Relaxed structures from a DFT study of these cases:
- Rh on Si's site in RhSi (Pnma)
- Si on Rh's site in RhSi (Pnma)
- Si vacancy in RhSi (Pnma)
- Rh vacancy in RhSi (Pnma)
- interstitial Rh in RhSi (Pnma)
- interstitial Si in RhSi (Pnma)

They can include metastable forms and reference structures, such as a clean host or a free molecule. Learned potentials proposed many of the starting structures, and made any amorphous part.

A periodic cell (Rh49Si47), relaxed in r2SCAN:
96
Lattice="0 -9.2694 6.3786 0 9.2694 6.3786 -11.0889 0 -6.3786" pbc="T T T"
Rh -11.065 0.825 -5.094
Si -10.048 0.813 -2.864
Si -10.119 -2.318 -2.788
Si -10.056 3.876 -2.825
Rh -8.33 -3.86 -1.895
Rh -8.33 -0.777 -1.895
Rh -8.328 2.32 -1.909
Rh -5.557 -0.739 -1.268
Rh -5.566 2.325 -1.294
Si -7.305 -5.406 -0.367
Si -7.282 -2.318 -0.366
Si -7.305 0.77 -0.367
Si -7.291 3.867 -0.364
Si -1.749 0.813 -0.339
Si -9.354 -3.838 0.337
Si -9.355 -0.798 0.337
Si -9.332 -6.932 0.358
Si -3.784 -0.746 0.394
Si -9.332 2.296 0.358
Si -3.805 2.374 0.352
Si -9.336 5.41 0.376
Rh -5.537 -5.426 1.291
Rh -11.074 -5.343 1.285
Rh -5.509 -2.318 1.292
Rh -11.075 0.706 1.284
Rh -5.537 0.79 1.291
Rh -11.065 3.809 1.284
Rh -5.52 3.911 1.291
Rh -11.086 6.951 1.285
Rh -11.044 -2.318 1.376
Rh -8.293 -8.491 1.889
Rh -8.305 -5.381 1.887
Rh -8.277 -2.318 1.9
Rh -2.748 -2.318 1.899
Rh -8.305 0.745 1.887
Rh -2.76 0.869 1.868
Rh -8.293 3.855 1.889
Rh -2.759 3.957 1.867
Rh -8.323 6.952 1.914
Si -6.565 -6.971 2.806
Si -6.552 -3.857 2.822
Si -1.018 -3.886 2.77
Si -6.552 -0.779 2.822
Si -1.018 -0.75 2.77
Si -6.565 2.335 2.806
Si -1.022 2.365 2.816
Si -6.571 5.415 2.847
Si -6.571 8.487 2.847
Si -4.528 -8.498 3.542
Si -4.554 -5.432 3.523
Si -4.554 0.796 3.523
Si -10.048 3.82 3.515
Si -4.528 3.862 3.542
Si -10.042 -2.318 3.584
Si -4.466 -2.318 3.565
Si -10.056 0.757 3.554
Si -4.549 6.951 3.647
Rh -2.82 -4.037 4.338
Rh -2.821 -0.599 4.337
Rh -2.794 -6.962 4.475
Rh -8.324 -3.862 4.482
Rh -8.324 -0.774 4.482
Rh -8.328 2.313 4.47
Rh -2.794 2.326 4.476
Rh -2.788 5.321 4.533
Rh -2.788 8.582 4.533
Rh -0.02 -4.001 5.007
Rh -0.02 -0.635 5.007
Rh -0.014 -6.965 5.081
Rh -5.556 -3.859 5.081
Rh -5.556 -0.776 5.08
Rh -5.566 2.308 5.085
Rh -0.014 2.328 5.081
Rh -5.557 5.372 5.111
Rh -0.01 5.395 5.103
Si -1.748 -5.361 6.011
Si -7.293 -2.318 6.032
Si -1.748 0.725 6.011
Si -7.291 0.766 6.014
Si -1.749 3.82 6.04
Si -1.773 6.951 6.005
Rh -1.931 -2.317 6.056
Si -3.757 -3.724 6.693
Si -3.757 -0.912 6.692
Si -3.805 2.26 6.731
Si -9.336 -0.776 6.754
Si -3.784 5.379 6.773
Rh -5.535 -2.318 7.698
Rh -5.52 0.722 7.67
Rh -2.759 0.676 8.245
Rh -2.76 3.764 8.247
Rh -2.77 -2.319 8.529
Si -1.022 2.268 9.195
Si -1.026 -3.86 9.262
Si -1.026 -0.776 9.262
Rh -0.011 -0.761 11.481

A periodic cell (Rh47Si49), relaxed in r2SCAN:
96
Lattice="0 -9.2694 6.3786 0 9.2694 6.3786 -11.0889 0 -6.3786" pbc="T T T"
Rh -11.076 0.82 -5.099
Si -10.068 -2.316 -2.802
Si -10.038 0.813 -2.812
Si -10.068 3.875 -2.825
Rh -8.333 -3.869 -1.9
Rh -8.333 -0.764 -1.9
Rh -8.32 2.329 -1.897
Rh -5.57 -0.768 -1.295
Rh -5.548 2.317 -1.293
Si -7.296 -5.41 -0.365
Si -7.314 -2.316 -0.365
Si -7.296 0.777 -0.366
Si -1.746 0.771 -0.367
Si -7.3 3.861 -0.359
Si -9.334 -6.937 0.361
Si -9.332 -3.858 0.368
Si -9.332 -0.774 0.368
Si -3.827 -0.765 0.371
Si -9.334 2.305 0.36
Si -3.791 2.338 0.359
Si -9.334 5.405 0.382
Rh -11.086 -5.381 1.291
Rh -5.53 -5.409 1.292
Rh -5.519 -2.316 1.28
Rh -11.086 0.748 1.291
Rh -5.53 0.777 1.292
Rh -11.076 3.817 1.279
Rh -5.537 3.868 1.289
Rh -8.308 -8.483 1.898
Rh -8.308 -5.404 1.898
Rh -8.325 -2.316 1.909
Rh -8.308 0.771 1.898
Rh -2.76 0.781 1.892
Rh -8.308 3.85 1.898
Rh -2.768 3.898 1.877
Rh -8.322 6.953 1.908
Si -2.636 -2.316 2.051
Si -6.559 -6.955 2.825
Si -6.578 -3.869 2.809
Si -6.578 -0.763 2.808
Si -6.559 2.322 2.825
Si -1.018 2.356 2.82
Si -6.571 5.407 2.819
Si -6.571 8.499 2.819
Si -0.917 -3.989 2.853
Si -0.917 -0.644 2.853
Si -4.528 -8.504 3.55
Si -4.528 3.871 3.55
Si -4.544 6.953 3.544
Si -4.521 -5.418 3.55
Si -10.07 -2.316 3.565
Si -4.625 -2.316 3.588
Si -10.068 0.762 3.553
Si -4.521 0.785 3.55
Si -10.038 3.824 3.567
Rh -2.778 -3.777 4.359
Rh -2.778 -0.855 4.359
Rh -2.778 -6.975 4.471
Rh -8.325 -3.864 4.483
Rh -8.325 -0.769 4.483
Rh -8.32 2.308 4.481
Rh -2.778 2.342 4.471
Rh -2.786 5.43 4.504
Rh -2.787 8.477 4.504
Rh -0.007 -6.962 5.084
Rh -5.548 -3.892 5.087
Rh -0.017 -3.88 5.095
Rh -0.017 -0.752 5.095
Rh -5.548 -0.741 5.087
Rh -5.548 2.32 5.086
Rh -0.007 2.33 5.084
Rh -5.57 5.405 5.084
Rh -0.002 5.412 5.115
Si -1.758 -5.396 5.979
Si -7.311 -2.316 6.016
Si -1.736 -2.316 5.998
Si -7.3 0.776 6.02
Si -1.758 0.763 5.979
Si -1.746 3.866 6.011
Si -1.725 6.953 5.981
Si -3.804 -3.849 6.722
Si -3.804 -0.783 6.722
Si -3.791 2.3 6.738
Si -3.827 5.402 6.75
Si -9.334 -0.768 6.761
Rh -5.544 -2.316 7.655
Rh -0.001 -2.316 7.671
Rh -5.537 0.769 7.668
Rh -0.083 6.953 7.738
Rh -2.771 -2.316 8.258
Rh -2.768 0.739 8.256
Rh -2.76 3.856 8.271
Si -1.024 -3.85 9.217
Si -1.024 -0.783 9.217
Si -1.018 2.281 9.198
Rh -0.002 -0.775 11.494
